Relaxed crystal structures

MgSeO4 (Pnma), relaxed in r2SCAN:
{"group": "Pnma", "cell": {"a": 9.034, "b": 6.712, "c": 4.918}, "sites": [["Mg", "4a", 0, 0, 0], ["Se", "4c", 0.1807, 0.25, 0.4757], ["O", "4c", 0.122, 0.25, 0.7943], ["O", "4c", 0.3644, 0.25, 0.4446], ["O", "8d", 0.1246, 0.0467, 0.3282]]}

MgGeTeO6 (P312), relaxed in r2SCAN:
{"group": "P312", "cell": {"a": 4.969, "c": 4.55}, "sites": [["Mg", "1a", 0, 0, 0], ["Ge", "1d", "1/3", "2/3", 0.5], ["Te", "1f", "2/3", "1/3", 0.5], ["O", "6l", 0.3546, -0.0043, 0.2707]]}

MgGeTeO6 (P312), relaxed in PBEsol:
{"group": "P312", "cell": {"a": 4.985, "c": 4.563}, "sites": [["Mg", "1a", 0, 0, 0], ["Ge", "1d", "1/3", "2/3", 0.5], ["Te", "1f", "2/3", "1/3", 0.5], ["O", "6l", 0.3544, -0.0048, 0.2691]]}

MgSnTeO6 (P312), relaxed in r2SCAN:
{"group": "P312", "cell": {"a": 5.193, "c": 4.528}, "sites": [["Mg", "1a", 0, 0, 0], ["Sn", "1d", "1/3", "2/3", 0.5], ["Te", "1f", "2/3", "1/3", 0.5], ["O", "6l", 0.3593, 0.0182, 0.2649]]}

MgMoO4 (P2/c), relaxed in r2SCAN:
{"group": "P2/c", "cell": {"a": 4.69, "b": 5.7, "c": 4.885, "beta": 89.97}, "sites": [["Mo", "2e", 0, 0.1895, 0.25], ["Mg", "2f", 0.5, 0.6768, 0.25], ["O", "4g", 0.2164, 0.8932, 0.4408], ["O", "4g", 0.2562, 0.3783, 0.4024]]}
